Relaxed surfaces of ZnSc11N12 (Cmmm)

Miller indices refer to the conventional cell with roughly a = 6.3 Å, b = 8.9 Å, c = 9.5 Å. A slab's termination, or an adsorbate's site, needn't be the most stable one. Unless it was free, the lattice is the bulk crystal's, which may come from another functional.

A (010) slab (36 N, 33 Sc and 3 Zn atoms), relaxed in PBEsol with the first 24 atoms held:
72
Lattice="6.3037 0 0 0 9.4575 0 0 0 26.1171" pbc="T T F"
N 3.152 0 11.91
N 0 0 12.044
Sc 1.576 1.551 11.977
Sc 4.728 1.551 11.977
N 0 3.152 11.967
N 3.152 3.152 11.988
Sc 1.576 4.729 11.977
Sc 4.728 4.729 11.977
N 0 6.306 11.967
N 3.152 6.306 11.988
Sc 1.576 7.906 11.977
Sc 4.728 7.906 11.977
Sc 0 0 14.207
Zn 3.152 0 14.207
N 1.548 1.619 14.207
N 4.756 1.619 14.207
Sc 0 3.144 14.207
Sc 3.152 3.117 14.207
N 1.573 4.729 14.207
N 4.73 4.729 14.207
Sc 0 6.313 14.207
Sc 3.152 6.341 14.207
N 1.548 7.838 14.207
N 4.756 7.838 14.207
N 0 0 7.456
N 3.152 3.161 7.549
N 3.152 6.297 7.549
N 3.152 0 7.58
Sc 1.564 1.563 7.594
Sc 4.74 1.563 7.594
N 0 3.149 7.57
Sc 1.578 4.729 7.574
Sc 4.726 4.729 7.574
N 0 6.309 7.57
Sc 1.564 7.895 7.594
Sc 4.74 7.895 7.594
Zn 0 0 9.719
N 1.604 1.614 9.729
N 4.7 1.614 9.729
N 1.575 4.729 9.731
N 4.728 4.729 9.731
N 1.604 7.844 9.729
N 4.7 7.844 9.729
Sc 3.152 0 9.758
Sc 0 3.125 9.761
Sc 3.152 3.148 9.755
Sc 0 6.333 9.761
Sc 3.152 6.31 9.755
N 0 0 16.35
Sc 1.581 1.549 16.429
Sc 4.723 1.549 16.429
Sc 1.573 4.729 16.438
Sc 4.731 4.729 16.438
Sc 1.581 7.908 16.429
Sc 4.723 7.908 16.429
N 0 3.144 16.479
N 3.152 3.149 16.451
N 0 6.313 16.479
N 3.152 6.309 16.451
N 3.152 0 16.559
Zn 0 0 18.476
N 1.606 1.62 18.637
N 4.698 1.62 18.637
Sc 0 3.1 18.634
Sc 3.152 3.146 18.621
N 1.582 4.729 18.635
N 4.721 4.729 18.635
Sc 3.152 6.312 18.621
Sc 0 6.358 18.634
N 1.606 7.838 18.637
N 4.698 7.838 18.637
Sc 3.152 0 18.664

A (203) slab (60 N, 55 Sc and 5 Zn atoms), relaxed in PBEsol:
120
Lattice="8.9199 0 0 4.46 13.3736 0 0 0 23.9161" pbc="T T F"
Sc 2.264 4.41 7.538
Sc 6.656 4.41 7.538
N 4.46 4.506 7.538
N 8.92 4.467 7.527
Sc 4.46 6.683 7.544
N 6.691 6.694 7.532
Sc 8.92 6.67 7.539
N 11.149 6.694 7.532
N 4.46 8.907 7.522
Sc 6.69 8.926 7.544
N 8.92 8.919 7.513
Sc 11.15 8.926 7.544
N 6.678 11.148 7.544
N 11.162 11.148 7.544
Sc 8.92 11.161 7.541
N 8.92 13.333 7.524
N 4.46 13.368 7.453
Sc 2.252 0.035 7.555
Sc 6.668 0.035 7.555
N 2.165 2.22 7.569
N 6.755 2.22 7.569
Sc 8.92 2.198 7.589
Sc 4.46 11.195 7.573
Zn 4.46 2.188 7.724
N 8.92 11.14 9.644
N 2.298 0.003 9.716
N 6.622 0.003 9.716
Sc 2.233 2.204 9.746
Sc 6.687 2.204 9.746
N 8.92 2.277 9.729
Sc 4.46 4.43 9.734
Sc 8.92 4.45 9.723
N 2.243 4.451 9.704
N 6.677 4.451 9.704
Sc 2.234 6.688 9.721
N 4.46 6.687 9.697
Sc 6.686 6.688 9.721
N 8.92 6.681 9.686
Sc 4.46 8.927 9.732
N 6.699 8.921 9.704
N 11.14 8.921 9.704
Sc 8.92 8.952 9.747
N 4.46 11.106 9.7
Sc 6.691 11.169 9.741
Sc 11.149 11.169 9.741
Zn 4.46 13.361 9.699
N 4.46 2.236 9.83
Sc 8.92 13.363 9.759
Sc 8.92 2.199 11.94
N 8.92 4.456 11.946
N 2.245 6.689 11.942
N 6.675 6.689 11.942
Sc 8.92 6.7 11.943
N 4.46 8.908 11.9
N 8.92 8.876 11.93
N 4.46 0.04 11.986
N 8.92 0.009 12.016
N 2.215 2.228 11.974
Sc 4.46 2.217 11.973
N 6.705 2.228 11.974
Sc 2.23 4.458 11.958
N 4.46 4.461 11.97
Sc 6.69 4.458 11.958
Sc 4.46 6.717 11.977
Sc 6.686 8.941 11.965
Sc 11.154 8.941 11.965
Sc 4.46 11.145 11.958
N 6.624 11.145 11.958
Zn 8.92 11.145 11.958
N 11.216 11.145 11.958
Sc 6.686 13.349 11.951
Sc 11.154 13.349 11.951
N 8.92 6.68 14.086
Sc 2.226 2.229 14.195
N 4.46 2.235 14.23
Sc 6.694 2.229 14.195
N 8.92 2.23 14.219
N 2.217 4.466 14.212
Sc 4.46 4.467 14.193
N 6.703 4.466 14.212
Sc 8.92 4.486 14.182
N 4.46 6.64 14.187
Sc 6.693 6.713 14.17
Sc 11.147 6.712 14.17
Zn 4.46 8.929 14.217
N 6.758 8.914 14.2
Sc 8.92 8.927 14.157
N 11.082 8.914 14.2
Sc 6.691 11.121 14.175
Sc 11.149 11.121 14.175
N 4.46 11.184 14.216
Sc 8.92 13.339 14.169
Sc 4.46 13.363 14.184
N 6.699 13.369 14.212
N 11.14 13.369 14.212
N 8.92 11.15 14.272
Zn 8.92 6.728 16.192
N 2.295 6.697 16.347
Sc 4.46 6.719 16.327
N 6.625 6.697 16.347
Sc 4.46 11.095 16.343
N 8.92 0.01 16.394
N 2.231 2.223 16.385
Sc 4.46 2.247 16.377
N 6.689 2.223 16.385
Sc 8.92 2.234 16.372
N 4.46 4.45 16.389
N 8.92 4.411 16.378
Sc 2.196 4.507 16.378
Sc 6.724 4.507 16.378
Sc 6.712 8.882 16.361
Sc 11.128 8.882 16.361
N 8.92 8.958 16.392
N 6.678 11.142 16.372
Sc 8.92 11.129 16.375
N 11.162 11.142 16.372
Sc 6.69 13.364 16.372
N 8.92 13.371 16.403
Sc 11.15 13.364 16.372
N 4.46 8.922 16.463

A (101) slab (48 N, 44 Sc and 4 Zn atoms), relaxed in PBEsol with the first 40 atoms held:
96
Lattice="8.9199 0 0 0 11.3658 0 0 0 24.9669" pbc="T T F"
N 0 4.81 10.507
Sc 2.23 4.809 10.509
N 4.46 4.808 10.511
Sc 6.69 4.809 10.509
Sc 0 2.593 10.926
N 2.219 2.622 10.946
Sc 4.46 2.616 10.942
N 6.701 2.622 10.946
Sc 2.23 0.417 11.37
Sc 6.69 0.417 11.37
N 0 0.458 11.431
N 4.46 0.489 11.384
Sc 0 9.618 11.821
N 2.163 9.618 11.821
Zn 4.46 9.618 11.821
N 6.757 9.618 11.821
N 0 7.412 12.211
N 4.46 7.381 12.257
Sc 2.23 7.453 12.272
Sc 6.69 7.453 12.272
N 2.219 5.247 12.695
N 6.701 5.247 12.695
Sc 0 5.276 12.715
Sc 4.46 5.253 12.699
N 0 3.059 13.134
Sc 2.23 3.061 13.132
N 4.46 3.062 13.13
Sc 6.69 3.061 13.132
Sc 4.46 0.845 13.549
Sc 0 0.868 13.565
N 2.241 0.874 13.569
N 6.679 0.874 13.569
Sc 2.23 10.035 13.992
Sc 6.69 10.035 13.992
N 0 10.107 14.007
N 4.46 10.076 14.053
Zn 0 7.87 14.443
N 2.297 7.87 14.443
Sc 4.46 7.87 14.443
N 6.623 7.87 14.443
Sc 4.46 8.483 7.428
Sc 0 8.522 7.462
N 2.215 8.492 7.45
N 6.705 8.492 7.45
N 0 6.496 7.935
N 4.46 6.488 7.92
Sc 2.23 6.481 7.958
Sc 6.69 6.481 7.958
Sc 0 4.343 8.392
N 2.23 4.334 8.376
Sc 4.46 4.339 8.396
N 6.69 4.334 8.376
N 0 2.221 8.779
Sc 2.206 2.157 8.804
N 4.46 2.206 8.796
Sc 6.713 2.157 8.804
N 2.317 0.071 9.261
Sc 4.46 0.065 9.288
N 6.603 0.071 9.261
Zn 0 0.114 9.38
N 4.46 9.193 9.363
N 0 9.183 9.461
Sc 2.221 9.263 9.467
Sc 6.699 9.263 9.467
Sc 0 6.999 10.1
N 2.24 6.981 10.071
Sc 4.46 7.039 10.113
N 6.68 6.981 10.071
Sc 2.237 5.721 14.835
N 4.46 5.675 14.785
Sc 6.683 5.721 14.835
N 0 5.656 14.873
Sc 4.46 3.469 15.446
Sc 0 3.456 15.494
N 2.244 3.481 15.491
N 6.676 3.481 15.491
N 0 1.25 15.714
Sc 2.231 1.226 15.696
N 4.46 1.247 15.722
Sc 6.689 1.226 15.696
Sc 0 10.449 16.108
N 2.227 10.484 16.133
Sc 4.46 10.469 16.13
N 6.693 10.484 16.133
Sc 2.24 8.321 16.565
N 4.46 8.345 16.61
Sc 6.68 8.321 16.565
N 0 8.383 16.67
Sc 0 6.237 16.935
Zn 4.46 6.228 16.859
N 2.163 6.22 16.977
N 6.757 6.22 16.977
N 0 4.219 17.492
Sc 2.28 4.28 17.495
N 4.46 4.251 17.475
Sc 6.64 4.28 17.495
